Relaxed surfaces of Y8N12C3 (P-31m)

Miller indices refer to the conventional cell with roughly a = 6.1 Å, c = 10.7 Å. A slab's termination, or an adsorbate's site, needn't be the most stable one. Unless it was free, the lattice is the bulk crystal's, which may come from another functional.

A (2-1-12) slab with C added as an adsorbate (C10N36Y24), relaxed in RPBE with the first 38 atoms held:
70
Lattice="10.6737 0 0 0 12.4487 0 0 0 21.8805" pbc="T T F"
N 1.735 2.002 6.491
N 8.938 2.002 6.491
N 5.337 2.06 6.471
Y 0 0.147 6.756
C 1.753 3.191 6.839
C 8.921 3.191 6.839
Y 3.553 0.366 6.851
Y 7.121 0.366 6.851
C 5.337 3.192 6.954
N 5.337 7.724 7.054
N 5.337 11.282 7.103
N 1.91 11.397 7.145
N 8.764 11.397 7.145
N 1.781 4.378 7.231
N 8.893 4.378 7.231
Y 0 6.376 7.239
Y 3.498 9.373 7.195
Y 7.176 9.373 7.195
Y 3.63 6.158 7.442
Y 7.044 6.158 7.442
N 2.008 7.624 7.382
N 8.666 7.624 7.382
N 5.337 4.331 7.464
N 0 0.554 9.123
N 3.591 0.507 9.225
N 7.083 0.507 9.225
N 0 6.103 9.428
Y 5.337 11.109 9.388
Y 1.72 11.213 9.444
Y 8.954 11.213 9.444
N 3.425 9.782 9.551
N 7.249 9.782 9.551
C 0 1.648 9.69
C 3.596 1.648 9.69
C 7.077 1.648 9.69
Y 1.746 7.873 9.69
Y 8.928 7.873 9.69
N 0 9.642 9.952
N 7.241 5.947 9.82
N 3.431 5.952 9.818
Y 1.724 4.538 9.903
Y 8.952 4.516 9.936
Y 5.343 4.631 9.977
N 3.591 2.791 10.158
N 7.089 2.779 10.189
N 0.006 2.727 10.292
Y 3.608 9.612 11.931
Y 7.035 9.567 11.899
N 8.887 11.219 11.892
N 5.364 11.411 11.935
N 2.031 8.121 12.004
N 8.646 8.06 11.995
N 1.932 11.5 12.036
N 8.787 4.315 12.225
N 1.951 4.4 12.245
Y 3.494 6.399 12.176
Y 7.158 6.381 12.179
Y 10.565 9.369 12.195
N 5.372 4.45 12.293
N 5.347 8.009 12.304
C 5.374 0.105 12.427
C 1.818 0.206 12.474
Y 3.567 2.93 12.517
Y 7.074 3.003 12.567
Y 0.093 3.285 12.671
N 5.386 1.247 12.893
N 1.708 1.381 12.875
C 9.369 11.473 13.085
C 9.146 0.38 13.546
N 9.059 1.515 13.879
